Relaxed point defects in LiMgBi (F-43m)

Each is one defect in a periodic cell, named by the atoms that it adds and removes. Nearby atoms may have rearranged, and its site needn't be the most stable one. Unless it was free, the lattice is the bulk crystal's, which may come from another functional.

One Mg vacancy (Bi20Li20Mg19), relaxed in r2SCAN:
59
Lattice="-3.3882 6.7764 10.1646 6.7764 13.5528 13.5528 6.7764 0 -20.3291" pbc="T T T"
Li 6.752 3.42 -13.556
Bi 5.05 5.109 -11.835
Mg 3.388 0 -10.165
Li 3.388 3.494 -10.165
Li 6.671 6.781 -10.177
Bi 5.059 8.444 -8.503
Li 3.4 6.772 -6.882
Mg 3.345 3.396 -6.793
Mg 6.753 6.832 -6.789
Li 6.779 10.132 -6.8
Mg 10.184 10.185 -6.729
Bi 1.69 1.684 -5.052
Bi 5.078 5.076 -5.095
Bi 8.481 8.462 -5.056
Li 3.377 3.383 -3.382
Mg 3.376 6.768 -3.412
Mg 6.776 10.165 -3.388
Mg 10.177 13.498 -3.411
Bi 1.687 5.073 -1.694
Bi 5.072 8.462 -1.72
Bi 8.445 11.867 -1.683
Bi 11.862 15.236 -1.724
Li 0 3.282 0
Li 3.395 6.77 -0.002
Li 6.773 10.132 0.024
Mg 3.369 10.185 -0.047
Mg 6.752 13.561 0.012
Li 10.162 13.56 -0.007
Mg 10.207 16.949 0.017
Bi 1.694 8.48 1.687
Bi 5.052 11.869 1.69
Bi 8.471 15.256 1.701
Mg 6.793 10.156 3.345
Mg 0.047 3.368 3.369
Li 0.002 6.783 3.395
Mg 3.412 6.784 3.376
Li 3.382 10.17 3.377
Li 6.77 13.546 3.39
Bi 1.72 5.091 5.072
Bi 5.095 8.477 5.078
Bi 8.503 18.662 5.059
Mg -0.013 6.721 6.8
Li 3.388 6.802 6.776
Mg 3.388 10.165 6.776
Li 3.388 13.527 6.776
Mg 6.788 13.545 6.8
Li 6.8 16.973 6.779
Bi 1.681 8.477 8.475
Bi 5.086 11.852 8.483
Mg -0.017 10.156 10.207
Li 3.395 10.17 10.176
Mg 3.411 13.608 10.177
Mg 6.729 16.92 10.184
Li 6.764 13.549 10.27
Bi 1.724 11.869 11.862
Bi 5.106 15.22 11.891
Li 3.494 13.557 13.565
Bi 5.089 18.626 15.246
Li 3.399 16.936 16.935
